Relaxed crystal structures

OsIrAl2 (Fm-3m), relaxed in r2SCAN:
{"group": "Fm-3m", "cell": {"a": 5.982}, "sites": [["Os", "4a", 0, 0, 0], ["Ir", "4b", 0.5, 0.5, 0.5], ["Al", "8c", 0.25, 0.25, 0.25]]}
